Relaxed structures: amorphous Zn64Ge30Sn6 oxide

A learned potential made each cell by melting and quenching, and DFT then relaxed it at 0 K.

A cell of the glass, with its volume free (Ge13O57Sn2Zn27), relaxed in r2SCAN+rVV10:
99
Lattice="10.6579 0 0 0 10.6579 0 0 0 10.6579" pbc="T T T"
O 3.344 0.636 0.329
O 0.078 2.012 0.332
Zn 9.272 3.342 0.27
Ge 6.421 2.807 0.407
O 8.899 6.397 0.534
Zn 3.326 2.561 0.697
Sn 8.421 8.349 0.905
O 4.967 3.478 1.066
O 10.651 4.534 1.163
O 8.453 10.393 1.154
Zn 4.904 5.588 1.467
O 7.724 2.642 1.656
O 4.619 7.598 1.712
O 0.929 0.013 1.896
Ge 10.336 6.111 1.925
Zn 3.075 10.137 1.886
Ge 0.667 1.738 2.016
O 10.026 7.913 2.188
O 2.195 2.548 2.278
O 1.412 6.081 2.585
O 7.204 8.028 2.552
O 5.068 10.162 2.558
Zn 8.503 0.951 2.651
O 6.28 5.194 2.845
Zn 7.926 4.262 2.869
Ge 5.518 8.478 2.971
O 10.018 2.141 3.112
O 2.378 8.901 3.09
Zn 1.949 4.25 3.176
O 3.727 5.13 3.174
O 9.331 5.58 3.288
Zn 0.459 9.319 3.317
Zn 8.691 7.563 3.756
Zn 5.321 0.827 3.898
Sn 2.595 7.14 3.902
O 9.271 9.757 3.903
Ge 5.151 4.451 3.986
O 5.251 2.707 4.229
O 7.377 0.989 4.343
Zn 9.972 3.803 4.422
O 4.648 7.875 4.437
O 0.73 7.782 4.735
O 1.13 3.622 4.823
O 8.142 4.004 4.873
O 6.69 9.1 4.916
Ge 8.075 10.166 5.071
Zn 6.924 2.661 5.391
O 2.811 6.054 5.51
O 4.585 10.6 5.521
O 1.636 0.294 5.647
O 5.662 4.922 5.606
O 8.752 7.319 5.65
Zn 1.042 2.038 6.048
Zn 7.461 5.815 5.951
Ge 10.472 7.222 6.096
Ge 5.318 8.89 6.138
Ge 3.059 10.443 6.419
Zn 1.844 4.706 6.49
Zn 4.442 6.12 6.516
O 0.075 5.595 6.654
O 8.685 10.283 6.706
O 9.746 2.241 6.75
O 3.432 8.72 6.755
O 5.925 7.32 6.889
O 6.97 1.937 7.244
Zn 9.666 4.124 7.323
O 0.46 8.28 7.442
Ge 8.607 1.18 7.542
O 1.707 3.097 7.512
O 7.889 4.91 7.598
O 6.04 9.769 7.615
O 3.561 0.583 8.011
O 3.174 5.806 8.017
Zn 5.503 0.932 8.186
Zn 6.567 3.758 8.164
Zn 7.121 8.265 8.25
Zn 2.46 7.626 8.267
O 8.75 7.236 8.479
O 4.785 3.481 8.561
Ge 10.324 7.813 8.982
O 1.142 0.362 9.142
Zn 0.939 2.466 9.1
O 8.733 0.875 9.234
O 10.112 4.061 9.228
Ge 3.872 4.773 9.272
Zn 8.482 5.501 9.452
Ge 2.779 10.553 9.5
O 0.999 6.862 9.596
O 3.257 8.856 9.649
O 5.988 1.36 10.133
O 7.411 3.856 10.053
Zn 0.905 5.033 10.142
O 2.565 4.001 10.204
O 4.784 5.978 10.212
O 6.791 8.669 10.246
O 9.874 8.975 10.187
Zn 7.26 10.634 10.288
Zn 10.276 0.159 10.468
Zn 4.869 7.995 10.466

A cell of the glass, with its volume free (Ge12O57Sn3Zn27), relaxed in r2SCAN+rVV10:
99
Lattice="10.7408 0 0 0 10.7408 0 0 0 10.7408" pbc="T T T"
O 3.643 2.637 0.119
Ge 8.217 4.836 0.125
O 0.493 8.36 0.084
O 9.47 0.948 0.332
Zn 7.495 1.326 0.294
Ge 10.228 2.532 0.257
O 8.386 8.669 0.28
O 1.825 0.174 0.655
O 4.447 10.73 0.724
O 7.327 3.263 0.76
O 4.864 5.31 0.767
O 3.065 8.154 0.753
O 5.775 8.205 0.777
Ge 3.173 1.242 1.071
Zn 1.349 6.696 1.063
Zn 0.077 10.531 1.307
Ge 4.393 9.088 1.477
O 7.922 5.581 1.732
Zn 6.19 6.501 1.722
O 10.344 3.312 1.827
O 7.308 10.705 1.932
Ge 8.197 9.118 2.019
Zn 3.998 4.967 2.422
O 2.219 5.493 2.501
Zn 7.303 3.788 2.61
O 9.855 9.404 2.599
O 10.513 6.403 2.658
O 3.166 1.689 2.757
O 0.377 0.927 2.995
O 7.448 7.935 3.047
O 8.401 2.234 3.249
O 5.441 3.894 3.188
O 4.381 9.313 3.172
Ge 10.264 2.463 3.433
Zn 8.73 6.428 3.465
Ge 7.357 0.818 3.556
O 5.267 6.385 3.625
Ge 0.913 5.547 3.664
Zn 2.323 0.691 4.113
Zn 4.379 2.525 4.076
O 5.79 1.119 4.208
O 0.4 3.881 4.212
Zn 5.543 8.214 4.208
O 7.635 4.735 4.36
Sn 10.225 10.372 4.498
O 8.202 10.455 4.553
Ge 5.852 5.082 4.728
O 1.445 10.047 5.02
O 10.195 1.634 5.129
O 1.294 6.407 5.128
O 2.858 2.084 5.534
O 4.536 4.08 5.452
O 9.082 6.624 5.565
Zn 5.345 10.704 5.765
Zn 8.855 4.669 5.897
O 6.148 8.881 5.874
Zn 1.255 3.037 6.041
O 9.843 9.095 5.985
O 6.189 5.981 6.247
O 3.74 9.79 6.348
Sn 0.054 7.356 6.402
Zn 7.565 7.656 6.374
O 10.387 3.7 6.842
Ge 2.086 10.01 6.841
O 5.415 1.469 7.03
Zn 9.538 2.051 6.963
Sn 4.22 3.022 7.092
O 0.765 0.422 7.387
O 1.483 8.444 7.391
Zn 4.946 8.498 7.495
O 8.077 4.6 7.654
Zn 9.818 10.064 7.761
O 0.454 6.104 7.879
O 8.691 0.815 7.969
O 2.505 3.127 8.069
Ge 6.58 5.463 8.056
Zn 6.858 0.855 8.197
O 6.825 7.256 8.223
O 5.173 4.307 8.361
Zn 9.941 4.817 8.479
Zn 2.14 6.733 8.458
O 9.483 8.339 8.473
O 3.889 7.411 8.677
O 5.975 9.823 8.676
Zn 1.698 1.407 8.786
O 2.845 10.538 8.802
Zn 4.655 0.274 9.427
O 6.056 1.649 9.821
Zn 6.698 8.426 9.767
O 6.853 5.328 9.898
O 9.331 3.668 9.982
Zn 2.378 3.92 9.986
Ge 9.722 7.817 10.097
O 0.996 2.518 10.168
Zn 2.164 9.309 10.152
O 2.135 5.759 10.254
O 9.522 6.094 10.29
Zn 5.537 3.595 10.402
Zn 4.05 6.577 10.372

A cell of the glass, with its volume free (Ge13O59Sn3Zn27), relaxed in r2SCAN+rVV10:
102
Lattice="10.8056 0 0 0 10.8056 0 0 0 10.8056" pbc="T T T"
O 8.389 1.005 0.033
Sn 4.015 0.401 0.212
O 4.169 9.144 0.161
O 9.824 3.327 0.296
O 3.842 2.553 0.39
Zn 8.309 7.317 0.38
Zn 2.278 8.782 0.541
O 7.607 5.589 0.804
Ge 8.712 10.256 0.809
Zn 5.717 8.443 0.863
O 6.783 3.014 1.085
O 2.278 10.698 1.137
Zn 0.627 0.911 1.247
O 1.131 4.967 1.154
Ge 0.123 6.377 1.232
O 7.569 8.956 1.351
O 1.109 7.779 1.623
O 10.276 10.146 1.611
Zn 8.565 2.414 1.766
Zn 5.068 2.794 2.024
O 4.66 0.746 2.091
O 5.83 7.187 2.346
Zn 2.269 4.075 2.422
O 1.519 2.147 2.527
O 9.677 6.558 2.483
O 8.171 0.537 2.552
O 4.162 4.513 2.598
Zn 8.298 5.171 2.617
Zn 2.764 0.642 2.987
Zn 10.667 8.52 2.97
Zn 6.212 0.326 3.206
O 9.239 3.533 3.279
Ge 4.785 6.064 3.266
O 3.264 7.084 3.371
Zn 7.209 8.131 3.437
O 6.529 4.965 3.554
O 6.004 2.188 3.72
Zn 0.342 2.789 3.912
O 8.929 8.934 3.902
Zn 3.919 8.792 3.98
Ge 9.112 10.677 3.977
O 5.807 9.452 4.099
O 1.643 4.434 4.231
O 10.757 0.239 4.372
O 2.89 10.301 4.451
Ge 6.222 3.61 4.619
Zn 1.652 6.419 4.568
O 0.518 8.007 4.763
Zn 9.307 4.361 5.058
O 4.909 6.333 5.08
O 7.705 6.987 5.097
O 7.9 0.316 5.209
Zn 1.3 9.733 5.392
O 10.304 2.624 5.683
Zn 2.958 4.078 5.667
Zn 9.579 7.513 5.699
O 7.557 3.64 5.849
O 4.935 3.662 5.867
Zn 6.551 9.886 5.872
O 10.141 5.685 5.981
Ge 6.279 6.774 6.055
Zn 8.472 1.771 6.267
O 2.34 5.77 6.433
O 2.127 2.581 6.631
O 2.427 8.649 6.764
O 5.925 8.3 6.854
Ge 0.429 2.103 7.113
O 4.824 0.075 7.215
O 1.077 0.369 7.37
Zn 3.423 1.466 7.432
Zn 0.383 5.134 7.414
O 6.862 1.824 7.513
Sn 6.254 3.711 7.549
O 6.307 5.709 7.514
Zn 4.169 9.07 7.481
Ge 2.39 7.083 7.604
O 9.164 8.027 7.678
O 9.576 1.355 7.805
O 7.343 10.186 7.922
Ge 6.091 0.537 8.394
O 0.098 3.441 8.384
O 4.628 2.883 8.456
O 0.963 6.634 8.482
O 3.815 7.411 8.593
Ge 7.969 8.759 8.704
Ge 1.321 0.023 9.112
Zn 5.434 6.622 9.081
O 2.999 0.599 9.223
O 7.639 3.695 9.189
Zn 10.597 7.976 9.191
O 2.464 4.473 9.474
Sn 9.377 2.215 9.553
O 1.267 9.181 9.612
O 6.858 7.771 9.702
Ge 3.903 3.691 9.872
O 9.066 9.3 10.025
O 5.79 0.511 10.068
O 0.368 1.164 10.076
O 5.304 4.875 10.14
Zn 0.773 4.021 10.298
O 10.026 6.65 10.551
Ge 6.937 4.281 10.731

A cell of the glass, with its volume free (Ge13O57Sn2Zn27), relaxed in r2SCAN+rVV10:
99
Lattice="10.7362 0 0 0 10.7362 0 0 0 10.7362" pbc="T T T"
Ge 2.147 3.387 0.02
Sn 4.799 5.686 0.013
O 8.072 0.367 0.133
O 3.632 2.461 0.079
O 2.856 5.044 0.241
Ge 1.889 6.837 0.214
O 0.264 0.679 0.257
O 8.601 8.014 0.34
O 0.957 8.539 0.284
O 5.969 9.189 0.687
O 3.043 10.33 0.749
O 6.113 4.123 0.807
Ge 1.315 10.172 0.932
Ge 7.838 4.333 1.206
Zn 4.938 2.751 1.502
O 1.198 3.202 1.488
O 1.412 6.433 1.845
Zn 7.574 1.056 1.947
O 4.927 6.295 1.926
Zn 4.658 9.985 1.887
O 5.638 1.06 1.987
O 8.441 2.849 1.977
O 8.361 5.764 2.063
Zn 8.459 7.927 2.217
Zn 10.304 2.672 2.575
O 0.876 10.029 2.591
Zn 1.599 4.674 2.699
Zn 1.113 8.093 2.827
O 3.051 8.227 3.141
Ge 3.86 6.688 3.21
O 10.035 7.758 3.305
O 4.7 3.334 3.452
Zn 9.643 5.849 3.51
O 7.169 8.104 3.643
O 8.046 0.224 3.689
O 10.682 4.272 3.702
Zn 4.72 1.316 3.888
O 2.863 5.426 3.906
O 4.815 10.108 3.875
O 10.578 1.441 4.084
Zn 1.349 0.166 4.202
O 7.003 5.057 4.432
Zn 6.629 9.865 4.457
Ge 6.615 6.799 4.643
O 2.872 1.247 4.706
Ge 5.714 3.873 4.748
O 4.87 6.924 4.689
Ge 9.276 0.606 4.904
Zn 3.429 9.137 4.9
Zn 10.429 8.272 5.151
O 6.216 2.265 5.258
O 1.484 9.273 5.373
O 9.91 6.34 5.494
Zn 0.123 4.335 5.581
Zn 3.006 5.269 5.814
O 9.693 9.922 5.827
O 1.896 3.669 6.059
O 8.715 1.757 6.17
Ge 2.452 2.034 6.225
O 4.845 4.509 6.187
O 7.249 7.182 6.251
O 6.469 10.586 6.373
O 4.278 9 6.65
Ge 7.045 1.486 6.66
O 1.042 1.265 6.954
Sn 8.79 6.011 7.085
O 2.031 6.259 7.066
Zn 0.703 10.088 7.141
Zn 4.57 0.025 7.234
O 3.893 1.845 7.194
O 10.112 4.394 7.395
Zn 6.053 8.371 7.359
O 7.284 4.752 7.627
Zn 3.073 7.738 7.571
Ge 5.547 5.179 7.726
O 4.933 6.774 7.844
Zn 0.07 2.544 8.015
O 6.619 2.067 8.261
Zn 1.107 5.175 8.299
O 1.909 9.07 8.436
O 9.297 7.186 8.519
O 10.029 10.052 8.728
O 6.926 9.074 8.9
Zn 4.511 2.25 9.036
Zn 7.973 3.343 8.979
O 9.389 2.028 9.125
O 4.857 4.323 9.094
Zn 0.114 8.329 9.13
O 4.661 0.188 9.189
O 1.47 3.42 9.154
Zn 3.358 9.542 9.716
O 0.619 6.297 9.844
Ge 9.568 0.485 9.92
Zn 6.381 10.729 9.961
O 6.49 6.499 10.144
Zn 9.338 6.312 10.297
O 3.472 7.402 10.325
O 8.641 4.514 10.373
Ge 6.961 8.165 10.398

A cell of the glass, with its volume free (Ge12O57Sn3Zn27), relaxed in r2SCAN+rVV10:
99
Lattice="10.596 0 0 0 10.596 0 0 0 10.596" pbc="T T T"
Sn 10.578 3.583 0.063
Ge 6.639 8.88 0.068
O 5.16 7.951 0.276
Zn 4.85 1.24 0.423
Zn 7.837 1.408 0.357
O 4.771 4.233 0.533
O 8.053 7.9 0.47
Zn 5.331 6.155 0.799
Zn 3.373 8.614 0.908
O 0.385 1.737 0.981
Sn 2.804 4.714 0.999
O 1.507 7.987 1.029
O 6.532 10.369 1.027
O 0.774 4.833 1.456
O 7.072 5.539 1.514
Zn 10.167 0.002 1.679
Zn 6.197 3.782 1.928
O 7.441 2.358 2.065
O 3.749 6.113 2.213
O 4.746 1.647 2.27
Zn 8.025 7.041 2.323
O 2.653 3.466 2.646
O 9.971 6.844 2.614
Ge 0.753 7.898 2.615
Zn 5.397 10.469 2.592
Zn 1.124 2.221 2.706
O 3.857 9.282 2.713
O 0.548 9.606 2.957
O 10.001 3.045 3.241
Zn 10.25 5.001 3.205
O 8.835 0.45 3.324
Ge 8.495 2.213 3.431
Ge 3.836 2.449 3.533
O 5.082 3.977 3.529
Ge 4.415 5.59 3.785
O 2.37 1.244 3.863
O 8.04 8.239 3.876
O 1.857 7.415 3.95
O 5.68 6.715 4.149
Zn 4.938 8.394 4.088
Zn 2.401 9.724 4.057
Ge 7.933 9.895 4.342
O 8.405 5.357 4.366
O 6.237 10.338 4.354
O 0.716 4.895 4.824
O 7.609 2.624 4.893
O 4.466 2.172 5.187
O 3.302 5.341 5.152
Zn 8.709 7.091 5.336
Ge 1.594 6.306 5.353
O 4.01 9.31 5.479
Ge 7.777 4.253 5.557
Zn 1.526 1.134 5.708
O 1.295 9.86 5.722
Zn 4.837 0.411 5.764
O 10.192 1.726 5.806
O 8.541 9.885 5.975
O 10.54 7.144 6.092
Zn 0.227 3.637 6.195
Zn 3.872 3.7 6.218
O 6.232 4.647 6.346
O 2.033 2.747 6.556
Ge 9.305 0.639 6.823
O 2.319 7.118 6.789
O 9 4.241 6.892
Zn 4.019 8.206 6.986
O 7.932 6.836 7.159
Sn 0.89 8.668 7.231
Ge 6.467 5.982 7.567
O 4.732 0.369 7.744
O 8.019 1.454 7.695
O 1.24 4.839 7.8
O 4.904 6.736 7.779
Zn 9.966 5.961 7.856
O 10.271 10.278 7.982
O 3.758 3.841 8.164
Zn 3.04 5.818 8.284
O 2.645 9.087 8.291
Ge 1.925 3.167 8.351
Zn 6.523 0.524 8.492
Zn 8.609 3.143 8.463
O 2.103 1.246 8.742
Ge 3.341 0.019 8.779
O 0.052 2.665 8.753
O 10.543 7.787 8.801
O 6.747 5.012 9.03
O 7.106 9.354 9.027
Zn 5.317 3.643 9.323
Zn 9.091 8.955 9.448
Zn 0.273 0.85 9.598
O 6.139 1.937 9.825
O 9.915 5.436 9.839
O 2.022 3.448 10.179
O 2.738 6.163 10.157
Zn 0.831 6.724 10.27
O 8.588 3.227 10.405
Zn 8.082 5.335 10.48
O 3.747 10.38 10.466
O 9.298 0.016 10.566

A cell of the glass, with its volume free (Ge13O57Sn2Zn27), relaxed in r2SCAN+rVV10:
99
Lattice="10.6307 0 0 0 10.6307 0 0 0 10.6307" pbc="T T T"
O 8.032 0.765 0.039
O 8.842 8.315 0.049
O 4.301 2.866 0.062
Ge 10.266 7.388 0.373
O 5.135 10.57 0.547
Sn 7.073 9.574 0.633
O 10.052 3.119 0.674
O 1.74 4.651 0.678
O 3.52 7.246 0.702
O 9.695 5.747 0.816
O 0.509 0.542 1.066
Ge 4.844 1.538 1.195
Zn 2.503 8.766 1.284
Zn 9.394 1.373 1.368
Ge 0.17 4.477 1.462
O 6.431 7.672 1.485
Zn 3.312 3.972 1.647
Zn 6.704 3.978 1.636
O 5 5.048 1.586
Ge 4.927 6.788 1.634
O 0.568 8.058 1.741
O 6.243 2.094 2.068
O 3.511 1.99 2.285
Zn 1.888 0.877 2.416
O 7.863 9.765 2.398
O 2.726 9.828 2.773
Zn 7.796 7.913 3.055
O 8.839 1.501 3.185
O 10.524 4.539 3.17
O 7.476 4.608 3.27
O 4.43 7.243 3.307
Zn 7.03 0.76 3.386
O 2.427 4.179 3.484
Ge 0.301 7.981 3.565
O 0.906 1.914 3.714
Zn 8.782 3.323 3.662
O 9.391 7.16 3.775
O 5.43 10.355 3.871
O 1.72 7.183 4.144
Zn 3.36 5.743 4.247
Ge 5.123 8.662 4.183
Zn 3.678 2.541 4.269
Zn 10.157 0.74 4.427
Ge 0.947 3.558 4.402
O 0.364 9.532 4.481
O 6.681 7.988 4.672
Zn 2.388 9.863 4.67
Zn 6.425 4.077 4.834
O 4.57 4.119 4.903
O 6.808 2.069 5.207
Zn 9.241 5.649 5.163
O 3.167 0.964 5.283
O 9.891 3.572 5.278
O 4.046 8.818 5.587
O 8.82 0.186 5.837
Zn 4.774 0.206 5.901
O 1.697 3.518 6.034
O 7.609 5.004 6.114
Zn 1.588 7.095 6.125
O 3.255 6.143 6.178
Zn 7.333 8.701 6.318
O 10.556 6.3 6.356
Ge 7.525 1.195 6.517
Zn 3.415 4.281 6.622
O 0.54 1.079 6.651
O 6.387 10.489 6.911
Zn 10.553 2.983 7.037
Zn 4.506 7.326 6.963
Zn 2.421 1.453 7.131
O 1.383 8.9 7.171
Sn 10.258 10.007 7.15
O 8.949 8.537 7.315
O 6.347 7.196 7.413
O 3.971 2.601 7.467
Ge 7.002 5.561 7.643
O 8.276 2.007 7.944
O 3.639 10.423 7.931
Zn 10.377 6.062 8.164
O 5.806 4.517 8.36
Ge 2.613 9.105 8.454
O 10.539 4.112 8.616
O 3.461 7.619 8.592
O 8.339 5.949 8.766
Ge 4.605 3.306 8.95
Zn 8.015 7.968 8.916
Zn 5.32 10.464 8.87
O 5.818 1.753 9.02
O 3.185 4.551 8.982
O 10.191 10.434 9.094
O 1.783 1.701 9.256
O 6.554 9.123 9.443
Zn 1.544 3.583 9.545
Ge 7.458 2.005 9.564
O 0.705 7.013 9.646
Zn 2.721 6.243 9.829
Zn 9.081 4.401 9.908
Ge 0.9 0.409 10.011
O 2.037 9.605 10.077
O 7.454 3.534 10.423
